Relaxed structures from a DFT study of the Σ5 (001) twist grain boundary in C11b MoSi2

They can include metastable forms and reference structures, such as a clean host or a free molecule. Learned potentials proposed many of the starting structures, and made any amorphous part.

One form of the boundary (64 Mo and 128 Si atoms), relaxed in r2SCAN:
192
Lattice="5.0625 -5.0625 -0.0006 10.1249 10.1249 0.0016 -2.6991 -6.0472 25.9192" pbc="T T T"
Si 10.136 2.531 0.634
Si 5.059 -2.519 0.68
Si 2.019 -1.517 0.662
Si 9.104 -0.511 0.683
Si 6.07 0.522 0.674
Si 3.035 1.526 0.674
Si 7.093 3.547 0.67
Si 14.18 4.543 0.659
Si 11.139 5.566 0.664
Si 8.106 6.566 0.658
Mo 1.014 0.519 1.949
Mo 12.16 3.53 1.947
Mo 10.123 7.576 1.919
Mo 3.042 -3.547 1.957
Mo 7.093 -1.492 1.974
Mo 4.049 -0.494 1.958
Mo 8.098 1.516 1.979
Mo 5.054 2.546 1.961
Mo 9.107 4.542 1.968
Mo 6.064 5.553 1.97
Si 10.126 2.535 3.125
Si 5.039 -2.54 3.228
Si 2.037 -1.53 3.239
Si 14.228 4.583 3.235
Si 9.089 -0.482 3.293
Si 6.038 0.508 3.292
Si 3.025 1.572 3.266
Si 7.102 3.47 3.294
Si 11.152 5.544 3.258
Si 8.091 6.576 3.251
Si 10.162 7.559 4.499
Si 3.042 -3.573 4.646
Si 3.983 -0.438 4.591
Si 1.086 0.492 4.6
Si 5.028 2.497 4.628
Si 12.333 3.624 4.554
Si 6.128 5.419 4.578
Si 6.78 -1.602 4.658
Si 8.004 1.352 4.695
Si 8.994 4.613 4.663
Si 10.35 2.581 5.515
Mo 4.152 -5.558 5.793
Mo 2.086 -1.542 5.775
Mo 2.985 1.603 5.84
Mo 11.122 5.493 5.804
Mo 8.007 6.577 5.832
Mo 5.939 0.465 5.923
Mo 6.989 3.431 5.896
Si 4.459 -1.537 6.791
Si 5.572 -3.56 6.858
Si 10.16 7.571 6.883
Si 4.65 3.728 6.956
Si 7.394 -1.312 7.11
Si 6.538 5.027 7.621
Si 7.487 1.493 7.679
Si 2.257 -3.557 7.753
Si 4.148 0.634 7.847
Si 10.285 2.569 7.808
Si 13.114 3.606 7.754
Si 9.28 5.493 7.808
Si 1.109 -0.594 7.894
Mo 4.203 -4.58 9.021
Mo 7.239 -3.519 9.006
Mo 3.135 -1.493 9.004
Mo 6.208 -0.444 9.042
Mo 9.349 0.445 8.956
Mo 5.348 2.501 9.039
Mo 12.361 1.62 9.091
Mo 8.259 3.545 9.05
Mo 11.254 4.606 9.058
Mo 0.167 -2.526 9.274
Si 5.208 -2.501 10.224
Si 8.273 -1.531 10.221
Si 4.183 0.554 10.328
Si 7.302 1.465 10.295
Si 10.281 2.535 10.342
Si 6.268 4.536 10.302
Si 3.228 -6.505 10.368
Si 2.195 -3.522 10.361
Si 1.196 -0.453 10.373
Si 9.263 5.578 10.385
Si 7.236 -3.489 11.644
Si 6.247 -0.515 11.642
Si 9.29 0.487 11.627
Si 5.23 2.537 11.643
Si 8.262 3.541 11.645
Si 4.227 -4.503 11.662
Si 0.173 -2.509 11.733
Si 3.221 -1.496 11.666
Si 12.316 1.538 11.671
Si 11.306 4.572 11.669
Mo 8.279 -1.508 12.945
Mo 10.275 2.533 12.939
Mo 6.237 4.545 12.928
Mo 3.209 -6.537 12.957
Mo 6.252 -5.526 12.992
Mo 2.214 -3.515 12.982
Mo 5.223 -2.497 12.97
Mo 4.21 0.527 12.975
Mo 7.266 1.515 12.95
Mo 9.28 5.556 12.963
Si 0.173 -2.519 14.249
Si 12.315 1.528 14.187
Si 1.183 -5.554 14.251
Si 4.227 -4.522 14.275
Si 7.259 -3.518 14.277
Si 3.198 -1.468 14.293
Si 6.242 -0.467 14.278
Si 9.268 0.515 14.254
Si 5.253 2.508 14.276
Si 8.262 3.522 14.258
Si 3.226 -6.559 15.535
Si 11.293 -0.528 15.547
Si 6.221 -5.517 15.618
Si 2.208 -3.517 15.578
Si 5.187 -2.446 15.625
Si 8.306 -1.535 15.592
Si 10.294 2.541 15.559
Si 9.261 5.524 15.552
Si 4.216 0.55 15.699
Si 7.281 1.52 15.696
Mo 12.322 1.545 16.646
Mo 0.128 -2.601 16.829
Mo 1.235 -5.587 16.862
Mo 4.23 -4.526 16.87
Mo 7.14 -3.482 16.881
Mo 6.281 -0.537 16.878
Mo 9.354 0.512 16.916
Mo 5.25 2.538 16.914
Mo 8.286 3.599 16.899
Mo 3.14 -1.426 16.964
Si 11.38 -0.387 18.026
Si 3.209 -6.474 18.113
Si 2.204 -3.55 18.112
Si 8.341 -1.616 18.073
Si -0.625 -4.587 18.166
Si 5.001 -2.475 18.241
Si 10.232 2.576 18.167
Si 5.951 -6.008 18.299
Si 5.095 0.33 18.81
Si 2.329 -8.553 19.037
Si 7.839 -4.709 18.964
Si 8.03 0.556 19.129
Si 6.917 2.579 19.062
Mo 5.5 -4.413 20.024
Mo 6.55 -1.446 19.997
Mo 4.482 -7.559 20.088
Mo 1.367 -6.474 20.117
Mo 9.504 -2.584 20.08
Mo 10.403 0.561 20.145
Mo 8.337 4.576 20.127
Si 2.139 -3.563 20.405
Si 4.485 -2.334 21.225
Si 6.361 -6.401 21.342
Si 3.495 -5.594 21.257
Si 7.461 -3.479 21.292
Si 11.403 -1.474 21.32
Si 8.506 -0.544 21.329
Si 5.709 0.621 21.262
Si 9.447 2.592 21.275
Si 2.327 -8.54 21.421
Si 0.156 -4.605 21.366
Si 5.387 -4.452 22.626
Si 6.451 -1.489 22.628
Si 3.4 -0.499 22.627
Si 4.398 -7.557 22.669
Si 1.337 -6.525 22.662
Si -1.739 -5.564 22.686
Si 9.464 -2.553 22.654
Si 10.452 0.549 22.681
Si 7.45 1.559 22.692
Si 2.363 -3.516 22.795
Mo 6.425 -6.534 23.95
Mo 4.391 -2.498 23.941
Mo 5.395 0.511 23.946
Mo 2.366 -8.557 24.001
Mo 3.382 -5.524 23.952
Mo 0.329 -4.511 23.973
Mo 7.435 -3.527 23.959
Mo 11.475 -1.5 23.971
Mo 8.44 -0.488 23.962
Mo 9.447 2.566 23.963
Si 5.396 -4.528 25.25
Si 9.454 -2.507 25.246
Si 6.418 -1.504 25.246
Si 3.385 -0.471 25.237
Si 7.43 1.538 25.24
Si 4.383 -7.547 25.262
Si 1.35 -6.547 25.256
Si -1.691 -5.524 25.261
Si 2.353 -3.512 25.286
Si 10.469 0.536 25.258
